Relaxed structures: Pnma PtGe(001) on Fm-3m Au(111)

4 cells of PtGe(001) on 12 of Au(111), with [100] along [10-1]; the film is strained by +1.7% and +1.0% in the plane and −1.5% along its normal. The learned potential PET-MAD placed the film on the substrate, for up to three pairs of terminations. DFT then relaxed up to 6 Å on each side of the interface, with the rest of the substrate held and the rest of the film rigid, and the same atoms of each slab alone.

The interface (60 Au, 32 Ge and 32 Pt atoms), relaxed in r2SCAN+rVV10:
124
Lattice="-5.8147 0 0 0 -15.107 0 0 0 35.84" pbc="T T F"
Au -5.813 -13.431 6.808
Au -2.906 -13.431 6.808
Au -4.359 -10.913 6.808
Au -1.452 -10.913 6.808
Au -5.813 -8.396 6.808
Au -2.906 -8.396 6.808
Au -4.359 -5.878 6.808
Au -1.452 -5.878 6.808
Au -5.813 -3.36 6.808
Au -2.906 -3.36 6.808
Au -4.359 -0.842 6.808
Au -1.452 -0.842 6.808
Au -4.361 -12.593 9.235
Au -1.454 -12.593 9.235
Au -2.907 -10.075 9.235
Au 0 -10.075 9.235
Au -4.361 -7.558 9.235
Au -1.454 -7.558 9.235
Au -2.907 -5.04 9.235
Au 0 -5.04 9.235
Au -4.361 -2.522 9.235
Au -1.454 -2.522 9.235
Au -2.907 -0.004 9.235
Au 0 -0.004 9.235
Au -4.361 -14.268 11.607
Au -1.454 -14.268 11.607
Au -2.907 -11.75 11.607
Au 0 -11.75 11.607
Au -4.361 -9.232 11.607
Au -1.454 -9.232 11.607
Au -2.907 -6.714 11.607
Au 0 -6.714 11.607
Au -4.361 -4.196 11.607
Au -1.454 -4.196 11.607
Au -2.907 -1.679 11.607
Au 0 -1.679 11.607
Au -2.924 -13.407 13.946
Au -1.419 -10.924 13.92
Au -2.886 -8.394 13.944
Au -4.378 -5.88 13.937
Au -4.457 -0.888 13.931
Au -4.383 -10.971 14.005
Au -5.786 -8.412 13.975
Au -1.452 -5.878 13.968
Au -5.808 -3.372 14.004
Au -2.949 -3.309 13.953
Au -1.485 -0.816 13.983
Au -5.778 -13.483 14.072
Au -3.226 -15.102 16.159
Au -2.893 -10.066 16.229
Au -2.987 -4.988 16.232
Au -1.467 -12.557 16.263
Au -1.499 -2.533 16.26
Au -5.722 -10.06 16.432
Au -4.289 -7.551 16.361
Au -1.289 -7.565 16.38
Au -5.804 -5.06 16.413
Au -0.242 -15.101 16.667
Au -4.508 -12.612 16.878
Au -4.534 -2.495 16.884
Ge -2.515 -11.373 18.372
Ge -2.762 -7.548 18.408
Ge -2.495 -3.749 18.38
Ge -2.53 -0.004 18.475
Pt -0.723 -13.273 18.967
Pt -0.862 -9.419 18.991
Pt -0.855 -5.703 18.999
Pt -0.723 -1.836 18.955
Pt -3.644 -13.188 19.674
Pt -3.718 -9.483 19.654
Pt -3.72 -5.623 19.66
Pt -3.638 -1.934 19.675
Ge -5.474 -11.314 20.123
Ge -5.449 -7.563 20.118
Ge -5.475 -3.796 20.122
Ge -5.384 -0.006 20.162
Ge -1.803 -13.228 21.296
Ge -1.882 -9.444 21.304
Ge -1.881 -5.679 21.307
Ge -1.801 -1.891 21.295
Pt -3.706 -11.326 21.956
Pt -3.734 -7.558 21.954
Pt -3.707 -3.789 21.959
Pt -3.676 -0.003 21.954
Pt -0.793 -11.33 22.585
Pt -0.807 -7.564 22.598
Pt -0.792 -3.794 22.582
Pt -0.771 -0.008 22.61
Ge -4.778 -13.22 23.21
Ge -4.793 -9.451 23.211
Ge -4.794 -5.669 23.21
Ge -4.777 -1.896 23.211
Ge -2.593 -15.105 24.313
Ge -2.593 -11.328 24.313
Ge -2.593 -7.551 24.313
Ge -2.593 -3.775 24.313
Pt -0.761 -13.235 24.951
Pt -0.761 -9.458 24.951
Pt -0.761 -5.681 24.951
Pt -0.761 -1.905 24.951
Pt -3.656 -13.219 25.579
Pt -3.656 -9.442 25.579
Pt -3.656 -5.665 25.579
Pt -3.656 -1.889 25.579
Ge -5.433 -11.341 26.179
Ge -5.433 -7.565 26.179
Ge -5.433 -3.788 26.179
Ge -5.433 -0.011 26.179
Ge -1.902 -13.22 27.361
Ge -1.902 -9.443 27.361
Ge -1.902 -5.666 27.361
Ge -1.902 -1.889 27.361
Pt -3.67 -11.341 27.89
Pt -3.67 -7.564 27.89
Pt -3.67 -3.787 27.89
Pt -3.67 -0.01 27.89
Pt -0.711 -11.331 28.374
Pt -0.711 -7.554 28.374
Pt -0.711 -3.778 28.374
Pt -0.711 -0.001 28.374
Ge -4.848 -13.219 29.047
Ge -4.848 -9.443 29.047
Ge -4.848 -5.666 29.047
Ge -4.848 -1.889 29.047

The strained slab of Pnma PtGe(001) alone (32 Ge and 32 Pt atoms), relaxed in r2SCAN+rVV10:
64
Lattice="-5.8147 0 0 0 -15.107 0 0 0 24" pbc="T T F"
Ge -2.542 -11.345 6.551
Ge -2.542 -7.568 6.551
Ge -2.542 -3.791 6.551
Ge -2.542 -0.015 6.551
Pt -0.842 -13.236 7.441
Pt -0.842 -9.46 7.441
Pt -0.842 -5.683 7.441
Pt -0.842 -1.906 7.441
Pt -3.639 -13.232 7.827
Pt -3.639 -9.456 7.827
Pt -3.639 -5.679 7.827
Pt -3.639 -1.902 7.827
Ge -5.385 -11.347 8.344
Ge -5.385 -7.57 8.344
Ge -5.385 -3.793 8.344
Ge -5.385 -0.017 8.344
Ge -1.939 -13.235 9.646
Ge -1.939 -9.458 9.646
Ge -1.939 -5.681 9.646
Ge -1.939 -1.905 9.646
Pt -3.727 -11.342 10.213
Pt -3.727 -7.566 10.213
Pt -3.727 -3.789 10.213
Pt -3.727 -0.012 10.213
Pt -0.818 -11.349 10.891
Pt -0.818 -7.572 10.891
Pt -0.818 -3.795 10.891
Pt -0.818 -0.019 10.891
Ge -4.823 -13.232 11.48
Ge -4.823 -9.456 11.48
Ge -4.823 -5.679 11.48
Ge -4.823 -1.902 11.48
Ge -2.619 -11.336 12.595
Ge -2.619 -7.559 12.595
Ge -2.619 -3.783 12.595
Ge -2.619 -0.006 12.595
Pt -0.787 -13.243 13.232
Pt -0.787 -9.466 13.232
Pt -0.787 -5.689 13.232
Pt -0.787 -1.912 13.232
Pt -3.682 -13.227 13.86
Pt -3.682 -9.45 13.86
Pt -3.682 -5.673 13.86
Pt -3.682 -1.896 13.86
Ge -5.459 -11.349 14.46
Ge -5.459 -7.572 14.46
Ge -5.459 -3.796 14.46
Ge -5.459 -0.019 14.46
Ge -1.928 -13.227 15.642
Ge -1.928 -9.451 15.642
Ge -1.928 -5.674 15.642
Ge -1.928 -1.897 15.642
Pt -3.696 -11.348 16.171
Pt -3.696 -7.572 16.171
Pt -3.696 -3.795 16.171
Pt -3.696 -0.018 16.171
Pt -0.737 -11.339 16.655
Pt -0.737 -7.562 16.655
Pt -0.737 -3.786 16.655
Pt -0.737 -0.009 16.655
Ge -4.875 -13.227 17.329
Ge -4.875 -9.451 17.329
Ge -4.875 -5.674 17.329
Ge -4.875 -1.897 17.329
